Crystal record: ScPbAsI2 (P-6m2)

ScPbAsI2 was built from YPbPI2 (P-6m2; itself a randomly generated crystal) by replacing P by As, then replacing Y by Sc.

How was it computed?
rVV10: plane-wave DFT, gave the structure
HSE06: hybrid DFT, at the rVV10 geometry
r2SCAN+rVV10: meta-GGA DFT, relaxed for itself

Computing times, on virtual CPUs of a shared Intel Xeon (Granite Rapids) server
Method | k-points | One run
rVV10 | 9×9×3 | 84 s on 1 CPU
r2SCAN+rVV10 | 9×9×3 | 56 s on 1 CPU
HSE06 | 5×5×2 | 4.3 min on 1 CPU
One run is the wall time to compute the 5-atom cell from scratch, at fixed geometry with those k-points, plus any analysis of its bands, orbitals and charges, which differs between methods.

The HSE06 k-mesh misses a band edge, which was reached by a step of 0.18 eV along the rVV10 bands. Spin-orbit coupling is left out of the properties listed below, though the crystal holds I and Pb. The formation energy's elemental references include the I2 molecule. The geometry comes from the rVV10 functional, which tends to make lattice constants too large, by up to about 3%.

What does the calculation predict?
Property | Method and value
Band gap (eV) | rVV10 gives 0.73, HSE06 gives 1.31, r2SCAN+rVV10 gives 1.19
Formation energy (eV/atom) | rVV10 gives −0.634, r2SCAN+rVV10 gives −0.706
Volume per atom (Å³) | rVV10 gives 41.03, r2SCAN+rVV10 gives 41.21
Harmonic-mean electron mass (m_e) | rVV10 gives 0.971, r2SCAN+rVV10 gives 0.995

In rVV10 the gap is indirect; the valence edge is mainly As p and I p; the conduction edge is mainly Pb p and I p.

What is known of its stability?
At 0 K, rVV10 finds it unstable, with imaginary vibration at the zone centre (down to 69i cm⁻¹).

Where are the atoms?
data_ScPbAsI2
_symmetry_space_group_name_H-M 'P-6m2'
_symmetry_Int_Tables_number 187
_cell_length_a 4.437
_cell_length_b 4.437
_cell_length_c 12.031
_cell_angle_alpha 90
_cell_angle_beta 90
_cell_angle_gamma 120
loop_
_atom_site_label
_atom_site_fract_x
_atom_site_fract_y
_atom_site_fract_z
As1 0.6667 0.3333 0
Sc1 0 0 0
I1 0.6667 0.3333 0.3248
Pb1 0.3333 0.6667 0.5